Relaxed structures: Fm-3m Al(100) on I41/amd MoB(001)

16 cells of Al(100) on 13 of MoB(001), with [01-1] along [2-30]; the film is strained by −0.2% and −0.2% in the plane and +0.3% along its normal. The learned potential PET-MAD placed the film on the substrate, for up to three pairs of terminations. DFT then relaxed up to 6 Å on each side of the interface, with the rest of the substrate held and the rest of the film rigid, and the same atoms of each slab alone.

The interface (Al96B78Mo78), relaxed in r2SCAN+rVV10:
252
Lattice="-9.3451 -6.2301 0 6.2301 -9.3451 0 0 0 38.4" pbc="T T F"
B -4.672 -12.456 7.69
B -1.557 -12.456 7.69
B 1.558 -12.456 7.69
B -4.672 -9.341 7.69
B -1.557 -9.341 7.69
B 1.558 -9.341 7.69
B 4.673 -9.341 7.69
B -7.787 -6.226 7.69
B -4.672 -6.226 7.69
B -1.557 -6.226 7.69
B 1.558 -6.226 7.69
B -1.557 -3.111 7.69
B 1.558 -3.111 7.69
Mo -3.115 -14.016 8.019
Mo -3.115 -10.901 8.019
Mo 0 -10.901 8.019
Mo 3.115 -10.901 8.019
Mo -6.231 -7.786 8.019
Mo -3.116 -7.786 8.019
Mo 0 -7.786 8.019
Mo 3.115 -7.786 8.019
Mo -6.231 -4.671 8.019
Mo -3.116 -4.671 8.019
Mo 0 -4.671 8.019
Mo 3.115 -4.671 8.019
Mo 0 -1.556 8.019
Mo -4.673 -12.46 9.92
Mo -1.558 -12.46 9.92
Mo -4.673 -9.345 9.92
Mo -1.558 -9.345 9.92
Mo 1.557 -9.345 9.92
Mo 4.672 -9.345 9.92
Mo -7.788 -6.23 9.92
Mo -4.673 -6.23 9.92
Mo -1.558 -6.23 9.92
Mo 1.557 -6.23 9.92
Mo -4.673 -3.115 9.92
Mo -1.558 -3.115 9.92
Mo 1.557 -3.115 9.92
B -3.117 -14.018 10.551
B -3.117 -10.903 10.551
B -0.002 -10.903 10.551
B 3.113 -10.903 10.551
B -6.232 -7.788 10.551
B -3.117 -7.788 10.551
B -0.002 -7.788 10.551
B 3.113 -7.788 10.551
B -6.232 -4.673 10.551
B -3.117 -4.673 10.551
B -0.002 -4.673 10.551
B 3.113 -4.673 10.551
B -0.002 -1.558 10.551
B -1.559 -14.017 11.623
B -4.674 -10.902 11.623
B -1.559 -10.902 11.623
B 1.556 -10.902 11.623
B -7.789 -7.787 11.623
B -4.674 -7.787 11.623
B -1.559 -7.787 11.623
B 1.556 -7.787 11.623
B 4.671 -7.787 11.623
B -4.674 -4.672 11.623
B -1.559 -4.672 11.623
B 1.556 -4.672 11.623
B -1.559 -1.557 11.623
Mo -3.116 -12.458 12.323
Mo -0.001 -12.458 12.323
Mo -6.231 -9.343 12.323
Mo -3.116 -9.343 12.323
Mo -0.001 -9.343 12.323
Mo 3.114 -9.343 12.323
Mo 6.229 -9.343 12.323
Mo -6.231 -6.228 12.323
Mo -3.116 -6.228 12.323
Mo -0.001 -6.228 12.323
Mo 3.114 -6.228 12.323
Mo -3.116 -3.113 12.323
Mo -0.001 -3.113 12.323
Mo -1.554 -14.022 14.1
Mo -4.677 -10.89 14.108
Mo -1.559 -10.89 14.102
Mo 1.557 -10.895 14.11
Mo -7.785 -7.788 14.106
Mo -4.673 -7.792 14.11
Mo -1.559 -7.797 14.102
Mo 1.561 -7.797 14.108
Mo 4.669 -7.796 14.105
Mo -4.673 -4.671 14.111
Mo -1.563 -4.665 14.1
Mo 1.559 -4.661 14.105
Mo -1.562 -1.555 14.106
B -3.121 -12.458 14.803
B 0.01 -12.456 14.813
B -6.228 -9.341 14.833
B -3.12 -9.343 14.838
B 0.003 -9.344 14.837
B 3.111 -9.347 14.833
B -6.225 -6.231 14.822
B -3.127 -6.231 14.813
B 0.003 -6.23 14.802
B 3.114 -6.229 14.805
B -3.122 -3.111 14.823
B 0 -3.111 14.826
B -0.003 -0.001 14.825
B -3.116 -14.023 15.847
B -3.122 -10.896 15.85
B 0.005 -7.792 15.849
B -0.001 -4.665 15.847
B -0.001 -1.556 15.847
B -6.231 -10.896 15.851
B 0 -10.894 15.852
B 3.112 -10.901 15.852
B -6.228 -7.787 15.852
B -3.117 -7.793 15.852
B 3.115 -7.792 15.852
B -6.223 -4.67 15.851
B -3.124 -4.672 15.851
Mo -4.681 -12.459 16.516
Mo -1.553 -12.449 16.492
Mo -7.778 -6.239 16.532
Mo -1.565 -6.238 16.492
Mo 1.565 -6.228 16.515
Mo -1.57 -3.104 16.534
Mo 1.561 -12.442 16.557
Mo 1.565 -9.351 16.576
Mo 4.66 -9.355 16.553
Mo -4.682 -9.338 16.576
Mo -1.558 -9.344 16.555
Mo -4.678 -6.246 16.556
Mo 1.567 -3.103 16.553
Mo -3.112 -14.024 18.384
Mo -3.134 -10.9 18.422
Mo 0.018 -7.788 18.42
Mo -6.23 -4.652 18.407
Mo -3.117 -4.69 18.408
Mo -0.005 -4.665 18.385
Mo -0.001 -1.556 18.427
Mo -6.223 -10.897 18.451
Mo -0.007 -10.903 18.47
Mo 3.121 -10.902 18.533
Mo -6.239 -7.787 18.532
Mo -3.11 -7.785 18.47
Mo 3.106 -7.791 18.451
B -1.583 -12.456 18.672
B -1.534 -6.233 18.672
B -4.659 -12.484 18.766
B -7.782 -6.199 18.805
B 1.543 -6.204 18.761
B -1.564 -3.144 18.813
B -1.558 -9.344 18.886
B 4.701 -9.33 18.892
B -4.676 -6.22 18.903
B -4.672 -3.123 18.903
B 1.528 -3.129 18.891
B -4.668 -9.352 18.972
B 1.551 -9.336 18.97
Al -1.042 -12.49 20.705
Al -4.931 -11.576 20.717
Al 1.281 -10.941 20.74
Al -6.502 -9.421 20.728
Al 3.382 -9.254 20.729
Al -4.401 -7.735 20.74
Al -8.139 -7.189 20.737
Al 1.818 -7.093 20.717
Al -2.074 -6.181 20.705
Al -1.205 -2.13 20.738
Al -2.748 -9.945 20.782
Al -0.37 -8.723 20.786
Al -5.901 -5.527 20.804
Al -3.432 -3.791 20.798
Al -3.552 -14.035 20.899
Al 0.433 -4.633 20.9
Al -3.07 -12.042 22.735
Al 3.864 -7.349 22.736
Al -0.045 -6.627 22.736
Al 2.365 -5.091 22.735
Al -1.562 -14.418 22.755
Al 0.791 -12.848 22.752
Al 3.134 -11.256 22.78
Al -0.776 -10.545 22.751
Al -4.662 -9.706 22.761
Al 5.435 -9.717 22.772
Al 1.545 -8.964 22.762
Al -2.341 -8.125 22.751
Al -6.249 -7.414 22.779
Al -3.904 -5.821 22.752
Al -1.552 -4.251 22.755
Al 0.795 -2.721 22.772
Al -3.506 -13.991 24.778
Al -1.169 -12.462 24.796
Al -5.05 -11.676 24.783
Al 1.163 -10.898 24.788
Al -2.713 -10.114 24.778
Al -6.622 -9.348 24.789
Al 3.507 -9.32 24.789
Al -0.402 -8.555 24.779
Al -4.278 -7.771 24.788
Al -8.181 -6.989 24.796
Al 1.935 -6.993 24.784
Al -1.944 -6.208 24.797
Al -5.843 -5.441 24.783
Al 0.392 -4.677 24.778
Al -3.502 -3.883 24.783
Al -1.164 -2.334 24.796
Al -1.557 -14.396 26.8
Al 0.779 -12.839 26.8
Al -3.115 -12.06 26.8
Al 3.115 -11.281 26.8
Al -0.778 -10.503 26.8
Al -4.672 -9.724 26.8
Al 5.452 -9.724 26.8
Al 1.558 -8.945 26.8
Al -2.336 -8.166 26.8
Al -6.23 -7.388 26.8
Al 3.894 -7.388 26.8
Al 0 -6.609 26.8
Al -3.893 -5.83 26.8
Al 2.337 -5.051 26.8
Al -1.557 -4.273 26.8
Al 0.779 -2.715 26.8
Al -3.506 -14.009 28.816
Al -1.17 -12.451 28.816
Al -5.063 -11.672 28.816
Al 1.167 -10.894 28.816
Al -2.727 -10.115 28.816
Al -6.621 -9.336 28.816
Al 3.503 -9.336 28.816
Al -0.391 -8.557 28.816
Al -4.285 -7.779 28.816
Al -8.178 -7 28.816
Al 1.946 -7 28.816
Al -1.948 -6.221 28.816
Al -5.842 -5.442 28.816
Al 0.388 -4.664 28.816
Al -3.506 -3.885 28.816
Al -1.17 -2.327 28.816
Al -1.558 -14.399 30.848
Al 0.778 -12.842 30.848
Al -3.116 -12.063 30.848
Al 3.114 -11.284 30.848
Al -0.779 -10.505 30.848
Al -4.673 -9.727 30.848
Al 5.451 -9.727 30.848
Al 1.557 -8.948 30.848
Al -2.337 -8.169 30.848
Al -6.231 -7.39 30.848
Al 3.893 -7.39 30.848
Al -0.001 -6.612 30.848
Al -3.894 -5.833 30.848
Al 2.336 -5.054 30.848
Al -1.558 -4.275 30.848
Al 0.778 -2.718 30.848

The strained slab of Fm-3m Al(100) alone (Al96), relaxed in r2SCAN+rVV10:
96
Lattice="-9.3451 -6.2301 0 6.2301 -9.3451 0 0 0 24" pbc="T T F"
Al -3.502 -14.006 6.857
Al -1.166 -12.448 6.857
Al -5.059 -11.669 6.857
Al 1.171 -10.891 6.857
Al -2.723 -10.112 6.857
Al -6.617 -9.333 6.857
Al 3.507 -9.333 6.857
Al -0.387 -8.554 6.857
Al -4.28 -7.776 6.857
Al -8.174 -6.997 6.857
Al 1.95 -6.997 6.857
Al -1.944 -6.218 6.857
Al -5.838 -5.439 6.857
Al 0.392 -4.661 6.857
Al -3.502 -3.882 6.857
Al -1.165 -2.324 6.857
Al -1.555 -14.395 8.884
Al 0.781 -12.838 8.884
Al -3.113 -12.059 8.884
Al 3.118 -11.28 8.884
Al -0.776 -10.501 8.884
Al -4.67 -9.723 8.884
Al 5.454 -9.723 8.884
Al 1.56 -8.944 8.884
Al -2.334 -8.165 8.884
Al -6.228 -7.386 8.884
Al 3.896 -7.386 8.884
Al 0.003 -6.607 8.884
Al -3.891 -5.829 8.884
Al 2.339 -5.05 8.884
Al -1.555 -4.271 8.884
Al 0.781 -2.714 8.884
Al -3.502 -14.006 10.95
Al -1.166 -12.448 10.95
Al -5.059 -11.669 10.95
Al 1.171 -10.891 10.95
Al -2.723 -10.112 10.95
Al -6.617 -9.333 10.95
Al 3.507 -9.333 10.95
Al -0.387 -8.554 10.95
Al -4.281 -7.776 10.95
Al -8.174 -6.997 10.95
Al 1.949 -6.997 10.95
Al -1.944 -6.218 10.95
Al -5.838 -5.439 10.95
Al 0.392 -4.661 10.95
Al -3.502 -3.882 10.95
Al -1.165 -2.324 10.95
Al -1.555 -14.395 13.011
Al 0.782 -12.837 13.011
Al -3.112 -12.059 13.011
Al 3.118 -11.28 13.011
Al -0.776 -10.501 13.011
Al -4.67 -9.722 13.011
Al 5.454 -9.722 13.011
Al 1.56 -8.944 13.011
Al -2.334 -8.165 13.011
Al -6.227 -7.386 13.011
Al 3.897 -7.386 13.011
Al 0.003 -6.607 13.011
Al -3.891 -5.829 13.011
Al 2.339 -5.05 13.011
Al -1.555 -4.271 13.011
Al 0.781 -2.713 13.011
Al -3.503 -14.007 15.027
Al -1.167 -12.45 15.027
Al -5.061 -11.671 15.027
Al 1.169 -10.892 15.027
Al -2.725 -10.113 15.027
Al -6.618 -9.335 15.027
Al 3.505 -9.335 15.027
Al -0.388 -8.556 15.027
Al -4.282 -7.777 15.027
Al -8.176 -6.998 15.027
Al 1.948 -6.998 15.027
Al -1.946 -6.219 15.027
Al -5.84 -5.441 15.027
Al 0.39 -4.662 15.027
Al -3.503 -3.883 15.027
Al -1.167 -2.326 15.027
Al -1.556 -14.398 17.059
Al 0.781 -12.84 17.059
Al -3.113 -12.061 17.059
Al 3.117 -11.283 17.059
Al -0.777 -10.504 17.059
Al -4.671 -9.725 17.059
Al 5.453 -9.725 17.059
Al 1.559 -8.946 17.059
Al -2.334 -8.168 17.059
Al -6.228 -7.389 17.059
Al 3.896 -7.389 17.059
Al 0.002 -6.61 17.059
Al -3.892 -5.831 17.059
Al 2.338 -5.052 17.059
Al -1.556 -4.274 17.059
Al 0.781 -2.716 17.059
